Relaxed structures from a DFT study of one Li atom on free-standing monolayer 1H-TaS2 with two S vacancies, one in each face and as close as they can be

They can include metastable forms and reference structures, such as a clean host or a free molecule. Learned potentials proposed many of the starting structures, and made any amorphous part.

A slab (LiS30Ta16, net moment 1.5 μB), relaxed in rev-vdW-DF2:
47
Lattice="13.3021 0 0 -6.6511 11.52 0 0 0 17" pbc="T T F"
S 3.256 0.017 6.389
S 6.647 0.004 6.359
S 10.036 0.021 6.387
S 1.653 2.814 6.404
S 11.64 2.817 6.405
S 4.971 2.873 6.413
S 8.324 2.872 6.407
S -0.002 5.762 6.391
S 3.332 5.762 6.367
S 6.646 5.791 6.414
S 9.965 5.765 6.361
S -1.664 8.637 6.393
S 1.661 8.636 6.395
S 5.049 8.695 6.408
S 8.248 8.697 6.412
Ta 1.577 0.899 7.908
Ta 8.281 0.938 7.949
Ta 11.725 0.895 7.901
Ta -0.002 3.828 7.935
Ta -3.333 9.602 7.946
Ta 3.34 9.61 7.945
Ta 5.019 0.933 7.951
Ta 6.658 3.846 7.961
Ta 3.328 3.884 7.952
Ta 9.967 3.889 7.95
Ta -1.685 6.7 7.951
Ta 1.682 6.703 7.952
Ta 4.95 6.704 7.961
Ta 8.351 6.699 7.96
Ta 0 9.627 7.95
Ta 6.648 9.71 7.956
S 3.223 0.021 9.49
S 6.649 0.002 9.545
S 10.074 0.022 9.487
S 1.637 2.798 9.507
S 11.657 2.8 9.499
S 4.965 2.866 9.501
S 8.332 2.865 9.504
S -0.002 5.754 9.508
S 3.323 5.762 9.548
S 6.647 5.793 9.511
S -1.667 8.641 9.508
S 1.665 8.641 9.506
S 5.043 8.708 9.507
S 8.253 8.707 9.504
S 9.974 5.763 9.552
Li -0.01 1.485 10.641

A slab (LiS30Ta16), relaxed in rev-vdW-DF2:
47
Lattice="13.3021 0 0 -6.6511 11.52 0 0 0 17" pbc="T T F"
S 3.288 5.742 6.226
S 9.936 5.74 6.211
S -0.034 11.502 6.22
S 3.211 0.007 6.275
S 10.006 0.01 6.259
S 1.607 2.781 6.274
S 8.295 2.843 6.254
S 11.599 2.79 6.267
S 4.939 2.857 6.299
S -0.051 5.73 6.257
S 6.605 5.765 6.258
S -1.713 8.615 6.254
S 1.624 8.618 6.269
S 5.008 8.666 6.258
S 8.217 8.656 6.266
Ta 1.555 0.897 7.803
Ta 4.994 0.895 7.803
Ta 8.247 0.927 7.813
Ta 11.652 0.918 7.812
Ta -0.049 3.797 7.813
Ta 6.665 3.837 7.81
Ta 3.266 3.864 7.803
Ta 9.914 3.878 7.813
Ta 8.316 6.65 7.813
Ta -1.731 6.682 7.815
Ta 1.634 6.666 7.812
Ta 4.923 6.681 7.812
Ta -3.378 9.58 7.811
Ta -0.062 9.606 7.812
Ta 3.316 9.598 7.811
Ta 6.621 9.634 7.81
S 10.006 0.009 9.365
S 1.584 2.783 9.383
S 8.299 2.845 9.374
S 11.599 2.787 9.361
S 4.958 2.865 9.352
S -0.051 5.733 9.375
S 3.287 5.741 9.4
S 9.936 5.74 9.418
S 6.608 5.767 9.369
S -1.711 8.613 9.377
S 1.624 8.619 9.356
S 5.008 8.667 9.365
S 8.214 8.657 9.359
S -3.448 11.505 9.38
S -0.036 11.501 9.405
Li 3.343 1.934 10.789

A slab (LiS30Ta16), relaxed in rev-vdW-DF2:
47
Lattice="13.3021 0 0 -6.6511 11.52 0 0 0 17" pbc="T T F"
S -3.261 5.725 6.217
S 3.392 5.722 6.214
S 0.063 11.482 6.217
S -1.586 2.765 6.276
S 1.726 2.771 6.259
S 5.032 2.828 6.256
S 8.387 2.838 6.29
S 0.075 5.713 6.255
S 6.718 5.748 6.256
S -4.983 8.649 6.258
S -1.596 8.602 6.262
S 1.741 8.598 6.254
S 5.114 8.64 6.259
S -3.33 11.511 6.258
S 3.464 11.511 6.276
Ta 1.68 0.897 7.808
Ta 5.094 0.907 7.809
Ta 8.34 0.887 7.802
Ta 11.781 0.879 7.8
Ta 0.077 3.777 7.808
Ta 6.689 3.819 7.806
Ta 3.406 3.854 7.808
Ta 10.053 3.854 7.802
Ta -1.608 6.65 7.809
Ta 5.017 6.644 7.808
Ta 1.759 6.665 7.812
Ta 8.413 6.655 7.809
Ta -3.275 9.571 7.809
Ta 0.089 9.588 7.809
Ta 3.418 9.565 7.808
Ta 6.714 9.617 7.808
S -1.561 2.767 9.374
S 1.727 2.768 9.361
S 5.03 2.829 9.363
S 8.369 2.848 9.358
S -3.26 5.724 9.404
S 0.077 5.716 9.37
S 3.393 5.721 9.408
S 6.716 5.75 9.364
S -4.982 8.649 9.36
S -1.596 8.602 9.358
S 1.74 8.596 9.37
S 5.118 8.641 9.361
S -3.33 11.51 9.36
S 0.064 11.481 9.404
S 3.474 11.489 9.375
Li 9.993 1.911 10.786

A slab (LiS30Ta16), relaxed in rev-vdW-DF2:
47
Lattice="13.3021 0 0 -6.6511 11.52 0 0 0 17" pbc="T T F"
S 4.906 8.302 6.655
S 8.295 8.638 6.748
S 1.541 8.666 6.842
Ta -0.114 1.15 6.917
S 3.234 5.645 6.913
S 6.643 5.643 6.932
S -1.702 8.636 6.909
S 3.161 0.043 7.025
S 4.942 2.832 7.005
S 1.588 2.884 6.986
S 11.58 2.892 6.989
S -0.066 5.71 6.994
S 9.92 5.681 6.966
S 6.635 0.067 7.071
S 4.867 11.09 7.092
S 8.334 2.79 7.157
Ta 6.531 9.501 8.08
Ta 3.352 9.45 8.258
Ta 4.924 6.64 8.418
Ta 8.252 6.747 8.433
Ta -1.766 6.75 8.501
Ta 1.652 6.725 8.459
Ta -3.37 9.587 8.456
Ta -0.074 9.618 8.503
Ta 4.883 0.984 8.619
Ta 3.282 3.801 8.566
Ta 6.517 3.815 8.59
Ta -0.158 3.876 8.641
Ta 9.977 3.896 8.678
Ta 1.768 1.131 8.801
Ta 7.985 1.098 8.883
Li 11.895 1.064 9.461
S 3.211 11.506 9.622
S 4.986 8.676 9.84
S 8.094 8.803 9.863
S 6.61 5.822 10.032
S 1.674 8.702 9.957
S 3.266 5.787 10.054
S -0.018 5.876 10.065
S 9.848 5.883 10.096
S -1.736 8.643 10.055
S 4.899 2.893 10.181
S -3.408 11.385 10.196
S 1.586 3.006 10.253
S 8.25 3.001 10.3
S -1.741 3.134 10.345
S -0.211 11.464 10.265

A slab (LiS30Ta16), relaxed in rev-vdW-DF2:
47
Lattice="13.3021 0 0 -6.6511 11.52 0 0 0 17" pbc="T T F"
Li 9.82 1.767 6.31
S -1.705 2.972 7.398
S 1.61 2.954 7.446
S 8.196 2.964 7.448
S 4.911 8.524 7.387
S 8.283 8.578 7.449
S 3.287 0.011 7.48
S 6.536 0.009 7.485
S 4.905 2.894 7.488
S 3.254 5.725 7.536
S 6.555 5.718 7.541
S -0.053 5.758 7.543
S 9.892 5.753 7.542
S -1.734 8.629 7.513
S 1.546 8.588 7.454
S 6.64 11.448 7.99
S 3.203 11.461 8.009
Ta 1.752 1.149 9.017
Ta 11.594 1.236 8.962
Ta 3.255 9.299 9.007
Ta 6.567 9.301 8.987
Ta -3.408 9.604 9.05
Ta 4.908 1.03 9.077
Ta 8.045 1.118 9.055
Ta -0.064 3.843 9.091
Ta 3.277 3.81 9.092
Ta 6.535 3.799 9.1
Ta 9.904 3.832 9.085
Ta -1.735 6.71 9.097
Ta 1.622 6.724 9.096
Ta 4.897 6.71 9.091
Ta 8.198 6.704 9.093
Ta -0.064 9.603 9.057
S 3.207 0.001 10.618
S 6.56 5.732 10.649
S -0.06 5.757 10.65
S 9.893 5.753 10.642
S -1.74 8.665 10.626
S 1.589 8.687 10.649
S 8.234 8.684 10.634
S -0.056 11.515 10.636
S 11.569 2.842 10.678
S 1.575 2.894 10.683
S 4.905 2.879 10.69
S 8.254 2.901 10.67
S 3.255 5.737 10.654
S 4.92 8.687 10.676

A slab (LiS30Ta16), relaxed in rev-vdW-DF2:
47
Lattice="13.3021 0 0 -6.6511 11.52 0 0 0 17" pbc="T T F"
S 6.601 0.037 6.202
S 9.994 0.061 6.246
S 1.614 2.833 6.244
S 11.595 2.834 6.246
S 4.921 2.902 6.249
S -0.04 5.778 6.242
S 3.285 5.783 6.202
S 6.599 5.807 6.249
S 9.92 5.785 6.202
S 1.627 8.666 6.242
S 5.005 8.706 6.244
S 3.207 0.071 6.254
S 8.281 2.899 6.259
S -1.707 8.665 6.26
S 8.193 8.707 6.254
Ta 11.662 0.947 7.783
Ta 1.545 0.977 7.799
Ta 4.99 0.976 7.793
Ta 8.228 0.964 7.8
Ta -0.047 3.828 7.792
Ta 3.287 3.913 7.802
Ta 6.599 3.87 7.802
Ta 9.93 3.913 7.8
Ta -1.73 6.703 7.789
Ta 1.654 6.725 7.795
Ta 4.905 6.717 7.802
Ta 8.301 6.711 7.793
Ta -3.407 9.647 7.761
Ta 3.313 9.646 7.792
Ta -0.018 9.667 7.789
Ta 6.577 9.693 7.798
S 10.008 0.061 9.34
S 11.602 2.823 9.34
S 8.286 2.896 9.344
S -0.045 5.776 9.347
S -1.708 8.666 9.342
S 1.626 8.671 9.347
S 3.216 0.049 9.357
S 6.603 0.032 9.395
S 1.605 2.826 9.356
S 4.922 2.896 9.353
S 3.279 5.787 9.4
S 6.604 5.81 9.353
S 9.925 5.786 9.395
S 5.006 8.717 9.356
S 8.216 8.711 9.356
Li -3.348 9.613 10.798

A slab (LiS30Ta16), relaxed in rev-vdW-DF2:
47
Lattice="13.3021 0 0 -6.6511 11.52 0 0 0 17" pbc="T T F"
S 8.28 8.326 6.16
S 4.982 8.603 6.207
S 6.621 0.002 6.345
S -1.635 8.595 6.27
S 1.638 8.622 6.332
S -4.759 11.079 6.303
S 10.045 0.044 6.407
S 4.888 2.815 6.434
S 8.329 2.845 6.427
S 9.99 5.645 6.357
S -0.016 5.718 6.434
S 3.299 5.696 6.363
S 6.615 5.655 6.391
S 11.658 2.795 6.462
S 1.614 2.87 6.469
Ta 6.655 9.63 7.556
Ta -3.4 9.426 7.696
Ta 8.342 6.628 7.896
Ta -1.735 6.697 7.921
Ta 1.689 6.726 7.936
Ta 4.951 6.709 7.885
Ta -0.012 9.588 7.896
Ta 3.338 9.592 7.858
Ta 8.251 0.947 7.972
Ta 11.686 0.943 8.023
Ta 5.192 0.995 8.018
Ta 1.358 1.083 7.992
Ta 6.633 3.74 7.973
Ta 9.968 3.819 8.006
Ta 3.307 3.894 8.015
Ta -0.047 3.838 8.053
S -3.432 11.489 9.177
S 8.196 8.729 9.274
S 5.131 8.772 9.311
S -1.747 8.68 9.412
S 8.322 2.843 9.548
S -0.027 5.826 9.519
S 3.344 5.816 9.535
S 6.627 5.767 9.454
S 9.958 5.763 9.535
S 1.665 8.667 9.461
S 3.382 11.49 9.499
S 11.61 2.819 9.599
S 1.642 2.903 9.644
S 4.977 2.899 9.613
S 0.015 11.461 9.585
Li 3.342 1.697 10.84

A slab (LiS30Ta16), relaxed in rev-vdW-DF2:
47
Lattice="13.3021 0 0 -6.6511 11.52 0 0 0 17" pbc="T T F"
S 8.39 8.3 6.653
S 4.998 8.638 6.745
S -1.544 8.664 6.839
Ta 0.099 1.149 6.918
S -3.236 5.643 6.907
S 6.658 5.642 6.932
S 1.696 8.633 6.908
S 10.141 0.047 7.014
S 8.364 2.831 6.995
S -1.593 2.889 6.989
S 1.714 2.889 6.983
S 0.06 5.71 6.995
S 3.378 5.68 6.965
S 6.672 0.067 7.054
S 4.967 2.798 7.148
S -4.879 11.089 7.085
Ta 6.766 9.502 8.072
Ta -3.36 9.449 8.251
Ta 8.381 6.636 8.415
Ta 5.043 6.744 8.431
Ta -1.662 6.723 8.457
Ta 1.763 6.751 8.501
Ta 0.067 9.626 8.498
Ta 3.364 9.6 8.45
Ta 8.413 0.976 8.61
Ta 6.797 3.81 8.588
Ta 10.01 3.801 8.567
Ta 0.159 3.873 8.642
Ta 3.321 3.89 8.675
Ta 11.526 1.137 8.802
Ta 5.314 1.098 8.857
Li 1.383 1.056 9.482
S -3.217 11.517 9.601
S -4.993 8.677 9.833
S 5.2 8.806 9.856
S 6.689 5.822 10.026
S 1.729 8.645 10.049
S -1.679 8.707 9.95
S -3.269 5.787 10.056
S 0.01 5.878 10.062
S 3.452 5.88 10.092
S 8.404 2.887 10.185
S 3.404 11.383 10.195
S -1.59 3.007 10.255
S 5.052 2.997 10.287
S 1.737 3.133 10.347
S 0.206 11.473 10.255

A slab (LiS30Ta16), relaxed in rev-vdW-DF2:
47
Lattice="13.3021 0 0 -6.6511 11.52 0 0 0 17" pbc="T T F"
S 8.369 8.254 6.213
S 4.984 8.598 6.317
S -1.538 8.657 6.38
Ta 0.114 1.196 6.459
S -3.238 5.644 6.49
S 6.667 5.632 6.519
S 3.373 5.677 6.543
S 1.706 8.625 6.482
S -4.95 11.041 6.475
S 10.191 0.038 6.596
S 6.737 0.062 6.569
S 8.386 2.84 6.58
S -1.602 2.904 6.576
S 1.723 2.893 6.559
S 0.06 5.716 6.565
S 4.984 2.841 6.691
Ta 6.757 9.496 7.609
Ta -3.385 9.468 7.737
Ta 8.382 6.634 8.003
Ta -1.672 6.739 8.026
Ta 5.036 6.719 8.021
Ta 0.061 9.632 8.049
Ta 3.37 9.596 8.026
Ta 1.759 6.746 8.08
Ta 8.448 0.978 8.181
Ta 6.8 3.803 8.164
Ta 10.031 3.802 8.156
Ta 0.15 3.878 8.21
Ta 3.326 3.876 8.239
Ta 5.328 1.06 8.296
Ta 11.557 1.15 8.39
S 3.311 0.13 8.898
S -4.988 8.719 9.362
S 5.204 8.795 9.421
S -1.716 8.752 9.481
S -3.261 5.802 9.641
S 6.697 5.81 9.617
S 0 5.884 9.635
S 1.715 8.651 9.617
S 3.435 5.858 9.678
S 8.411 2.881 9.763
S 5.064 2.96 9.837
S 3.419 11.384 9.775
S 0.185 11.492 9.787
S -1.584 3.007 9.851
S 1.7 3.032 9.858
Li 3.31 1.621 10.787

A slab (LiS30Ta16), relaxed in rev-vdW-DF2:
47
Lattice="13.3021 0 0 -6.6511 11.52 0 0 0 17" pbc="T T F"
Li 3.424 3.883 6.136
S -1.585 2.941 7.461
S 8.335 2.888 7.51
S 0.089 5.751 7.516
S 6.713 5.756 7.516
S 1.721 8.649 7.55
S 5.05 8.626 7.498
S 3.329 11.498 7.455
S 6.618 0.009 7.599
S 1.794 2.803 7.553
S 5.048 2.829 7.567
S -3.262 5.78 7.56
S 3.406 5.755 7.584
S -4.828 8.696 7.554
S -1.642 8.712 7.573
S 0.17 0.03 8.267
Ta 11.449 1.091 8.998
Ta 8.394 1.004 9.098
Ta 0.074 3.85 9.091
Ta 10.019 3.801 9.067
Ta 6.726 3.866 9.106
Ta -1.541 6.722 9.091
Ta 1.698 6.726 9.123
Ta 5.118 6.729 9.126
Ta 8.326 6.719 9.098
Ta 6.707 9.325 9.11
Ta 0.072 9.589 9.148
Ta 3.388 9.601 9.091
Ta 4.979 0.956 9.184
Ta 3.417 3.813 9.182
Ta -3.21 9.618 9.191
Ta 2.052 1.095 9.293
S -1.573 2.871 10.64
S -3.255 5.759 10.613
S 6.726 0.009 10.678
S 5.095 2.883 10.7
S 8.369 2.884 10.668
S 0.062 5.738 10.679
S 6.732 5.749 10.694
S 3.405 5.786 10.657
S -1.602 8.62 10.706
S 1.759 8.648 10.685
S -4.899 8.656 10.719
S 5.037 8.663 10.712
S 3.415 11.513 10.659
S 1.692 2.907 10.76
S -3.247 11.463 10.864

A slab (LiS30Ta16), relaxed in rev-vdW-DF2:
47
Lattice="13.3021 0 0 -6.6511 11.52 0 0 0 17" pbc="T T F"
Li 3.385 1.957 6.211
S 3.24 0.008 7.618
S 6.655 0.004 7.595
S 10.045 0.032 7.632
S 1.622 2.804 7.615
S 11.637 2.812 7.638
S 8.337 2.867 7.624
S -3.328 5.764 7.58
S -0.014 5.756 7.623
S 3.326 5.764 7.601
S 6.645 5.79 7.629
S -1.673 8.636 7.622
S 1.663 8.641 7.645
S 5.047 8.689 7.634
S 8.253 8.68 7.641
S 4.997 2.887 7.65
Ta 1.594 0.919 9.196
Ta 5.03 0.914 9.197
Ta 11.69 0.943 9.187
Ta 8.29 0.95 9.186
Ta -0.009 3.82 9.186
Ta 3.302 3.885 9.196
Ta 6.708 3.864 9.189
Ta 9.95 3.903 9.186
Ta -1.691 6.706 9.184
Ta 1.671 6.686 9.187
Ta 4.963 6.706 9.187
Ta 8.354 6.67 9.187
Ta -3.338 9.605 9.188
Ta -0.026 9.628 9.188
Ta 3.357 9.622 9.188
Ta 6.661 9.657 9.189
S 3.248 0.03 10.725
S 10.045 0.032 10.741
S 1.644 2.803 10.726
S 11.637 2.814 10.731
S 4.979 2.88 10.697
S 8.334 2.865 10.746
S -0.013 5.753 10.743
S 6.642 5.788 10.743
S -1.675 8.638 10.746
S 1.663 8.641 10.728
S 5.047 8.689 10.741
S 8.256 8.678 10.732
S 6.658 0.006 10.777
S -3.327 5.763 10.789
S 3.328 5.765 10.772

A slab (LiS30Ta16), relaxed in rev-vdW-DF2:
47
Lattice="13.3021 0 0 -6.6511 11.52 0 0 0 17" pbc="T T F"
S 6.647 0.04 6.21
S -3.328 5.792 6.22
S 3.321 5.795 6.226
S 3.262 0.07 6.266
S 10.033 0.074 6.266
S 1.649 2.844 6.258
S 11.645 2.844 6.258
S 4.96 2.912 6.257
S 8.335 2.908 6.253
S -0.002 5.799 6.269
S 6.646 5.808 6.298
S -1.668 8.69 6.253
S 1.662 8.693 6.256
S 5.045 8.733 6.272
S 8.249 8.73 6.273
Ta 1.618 0.963 7.81
Ta 5.049 0.987 7.812
Ta 8.248 0.989 7.812
Ta 11.681 0.964 7.811
Ta -0.004 3.843 7.811
Ta 6.659 3.823 7.809
Ta 3.325 3.91 7.812
Ta 9.971 3.908 7.812
Ta 8.372 6.743 7.801
Ta -1.7 6.765 7.811
Ta 1.695 6.767 7.812
Ta 4.937 6.755 7.802
Ta -3.336 9.649 7.811
Ta -0.002 9.673 7.815
Ta 3.337 9.658 7.812
Ta 6.651 9.719 7.802
S 6.647 0.04 9.418
S 3.259 0.072 9.359
S 10.036 0.076 9.36
S 1.649 2.844 9.365
S 11.645 2.844 9.366
S 4.96 2.908 9.368
S 8.336 2.905 9.373
S -3.328 5.795 9.405
S -0.002 5.799 9.356
S 3.322 5.797 9.398
S 6.648 5.789 9.35
S -5.038 8.748 9.379
S -1.665 8.69 9.376
S 1.659 8.692 9.375
S 5.032 8.752 9.382
Li 6.646 7.651 10.79

A slab (LiS30Ta16), relaxed in rev-vdW-DF2:
47
Lattice="13.3021 0 0 -6.6511 11.52 0 0 0 17" pbc="T T F"
Li 9.962 1.927 6.214
S 3.292 0.006 7.64
S -1.591 2.783 7.626
S 1.698 2.783 7.639
S 5 2.845 7.636
S 8.339 2.864 7.643
S -3.29 5.74 7.596
S 0.047 5.731 7.629
S 3.363 5.737 7.592
S 6.686 5.765 7.635
S -1.626 8.617 7.642
S 1.71 8.611 7.63
S 5.088 8.656 7.639
S 8.291 8.664 7.64
S 0.034 11.497 7.596
S 3.444 11.504 7.625
Ta 1.65 0.913 9.192
Ta 5.064 0.922 9.19
Ta 8.311 0.903 9.198
Ta 11.751 0.894 9.2
Ta 0.048 3.792 9.192
Ta 6.658 3.835 9.194
Ta 3.377 3.87 9.191
Ta 10.023 3.869 9.198
Ta -1.636 6.665 9.19
Ta 1.73 6.679 9.188
Ta 4.987 6.658 9.191
Ta 8.383 6.671 9.19
Ta -3.304 9.586 9.191
Ta 0.059 9.602 9.19
Ta 3.39 9.58 9.192
Ta 6.684 9.632 9.192
S 3.291 0.006 10.742
S 10.085 0.007 10.724
S 1.697 2.787 10.74
S 5.003 2.843 10.744
S 11.687 2.78 10.723
S 8.357 2.854 10.71
S 0.046 5.729 10.745
S 6.689 5.764 10.745
S -1.626 8.617 10.737
S 1.712 8.614 10.745
S 5.085 8.655 10.74
S 8.29 8.664 10.742
S -3.291 5.741 10.782
S 3.362 5.737 10.786
S 0.033 11.497 10.782

A slab (LiS30Ta16), relaxed in rev-vdW-DF2:
47
Lattice="13.3021 0 0 -6.6511 11.52 0 0 0 17" pbc="T T F"
S 5.008 8.344 6.159
S 8.309 8.61 6.198
S 6.692 0.002 6.331
S 3.309 5.649 6.339
S 9.998 5.693 6.346
S -1.641 8.629 6.315
S 1.634 8.589 6.267
S 4.714 11.1 6.301
S 3.258 0.041 6.386
S 1.648 2.795 6.442
S 4.969 2.848 6.411
S 8.408 2.81 6.417
S 0.006 5.719 6.422
S 6.68 5.66 6.374
S -1.617 2.868 6.465
Ta 6.632 9.631 7.554
Ta 3.383 9.442 7.705
Ta -3.344 9.593 7.843
Ta 4.955 6.625 7.879
Ta -1.702 6.735 7.92
Ta 1.726 6.691 7.91
Ta 8.352 6.708 7.869
Ta 0.007 9.593 7.884
Ta 1.608 0.938 7.997
Ta 5.055 0.944 7.952
Ta 8.13 0.986 8.005
Ta 11.922 1.077 8.002
Ta 6.676 3.74 7.953
Ta 0.052 3.831 8.034
Ta 3.325 3.826 7.988
Ta 9.979 3.889 8
S 3.431 11.487 9.217
S 5.094 8.722 9.266
S 8.164 8.771 9.298
S 6.67 5.763 9.436
S -1.672 8.674 9.449
S 1.732 8.67 9.405
S 4.977 2.843 9.525
S -3.351 5.814 9.52
S 0.014 5.825 9.501
S 3.343 5.764 9.524
S -3.382 11.495 9.476
S 1.689 2.809 9.581
S -1.648 2.917 9.633
S 8.318 2.893 9.597
S -0.01 11.466 9.569
Li 9.959 1.722 10.841

A slab (LiS30Ta16), relaxed in rev-vdW-DF2:
47
Lattice="13.3021 0 0 -6.6511 11.52 0 0 0 17" pbc="T T F"
Li 3.485 3.972 6.143
S -1.603 2.913 7.512
S 1.761 2.909 7.505
S 5.046 2.872 7.578
S 8.348 2.863 7.56
S -3.282 5.711 7.611
S 6.712 5.708 7.605
S 0.047 5.763 7.591
S 3.396 5.778 7.625
S -4.882 8.608 7.58
S 1.702 8.648 7.628
S 5.031 8.593 7.567
S -1.602 8.655 7.601
S -0.021 11.514 7.644
S 3.351 11.498 7.562
S -6.505 11.45 8.251
Ta 11.541 1.104 9.082
Ta 0.052 3.845 9.139
Ta 10.001 3.768 9.144
Ta 8.373 1.01 9.158
Ta 5.13 1.088 9.246
Ta 1.812 1.335 9.246
Ta 3.391 3.842 9.202
Ta 6.725 3.792 9.174
Ta -1.627 6.695 9.162
Ta 1.694 6.711 9.182
Ta 5.104 6.699 9.192
Ta 8.36 6.677 9.172
Ta 6.69 9.255 9.18
Ta 0.031 9.593 9.208
Ta 3.39 9.594 9.159
Ta -3.234 9.255 9.262
S -3.304 11.397 10.3
S -1.586 2.877 10.722
S -3.273 5.682 10.707
S 0.033 5.738 10.718
S 6.723 5.7 10.738
S 3.391 5.765 10.721
S 1.734 8.644 10.734
S 3.429 11.518 10.702
S 6.728 0.008 10.761
S 5.065 2.914 10.803
S 8.377 2.861 10.755
S -1.561 8.55 10.824
S 5.013 8.644 10.783
S 8.337 8.562 10.834
S 1.654 2.97 10.857
